Relaxed surfaces of Tl2Sb2Al2O7 (P-3m1)

Miller indices refer to the conventional cell with roughly a = 5.7 Å, c = 8.4 Å. A slab's termination, or an adsorbate's site, needn't be the most stable one. Unless it was free, the lattice is the bulk crystal's, which may come from another functional.

A (0001) slab (4 Al, 14 O, 4 Sb and 4 Tl atoms), relaxed in r2SCAN:
26
Lattice="5.6863 0 0 -2.8432 4.9245 0 0 0 29.9203" pbc="T T F"
Tl 2.843 1.642 7.453
O 0 1.642 8.432
O -1.421 4.104 8.432
O 1.421 4.104 8.432
Al 0 0 9.086
Sb 0 3.283 9.478
O 0 0 10.795
Sb 2.843 1.642 12.058
Al 0 0 12.503
O 1.434 0.828 13.133
O 4.252 0.828 13.133
O 2.843 3.268 13.133
Tl 0 3.283 14.194
Tl 2.843 1.642 15.727
O 0 1.656 16.787
O -1.409 4.096 16.787
O 1.409 4.096 16.787
Al 0 0 17.417
Sb 0 3.283 17.862
O 0 0 19.126
Sb 2.843 1.642 20.442
Al 0 0 20.834
O 1.422 0.821 21.489
O 4.264 0.821 21.489
O 2.843 3.283 21.489
Tl 0 3.283 22.468

A (0001) slab (6 Al, 21 O, 6 Sb and 6 Tl atoms), relaxed in r2SCAN with the first 15 atoms held:
39
Lattice="5.6863 0 0 -2.8432 4.9245 0 0 0 38.4998" pbc="T T F"
Tl 0 3.283 14.141
Tl 2.843 1.642 15.779
O 0 1.651 16.898
O -1.413 4.099 16.898
O 1.413 4.099 16.898
Al 0 0 17.54
Sb 0 3.283 17.953
O 0 0 19.25
Sb 2.843 1.642 20.547
Al 0 0 20.96
O 1.43 0.826 21.601
O 4.256 0.826 21.601
O 2.843 3.273 21.601
Tl 0 3.283 22.72
Tl 2.843 1.642 24.359
Tl 2.843 1.642 7.432
O 0 1.642 8.404
O -1.421 4.103 8.404
O 1.421 4.103 8.404
Al 0 0 9.057
Sb 0 3.283 9.45
O 0 0 10.765
Sb 2.843 1.642 12.032
Al 0 0 12.474
O 1.433 0.828 13.104
O 4.253 0.828 13.104
O 2.843 3.269 13.104
O 0 1.655 25.396
O -1.41 4.097 25.396
O 1.41 4.097 25.396
Al 0 0 26.026
Sb 0 3.283 26.468
O 0 0 27.735
Sb 2.843 1.642 29.049
Al 0 0 29.443
O 1.422 0.821 30.096
O 4.264 0.821 30.096
O 2.843 3.282 30.096
Tl 0 3.283 31.068
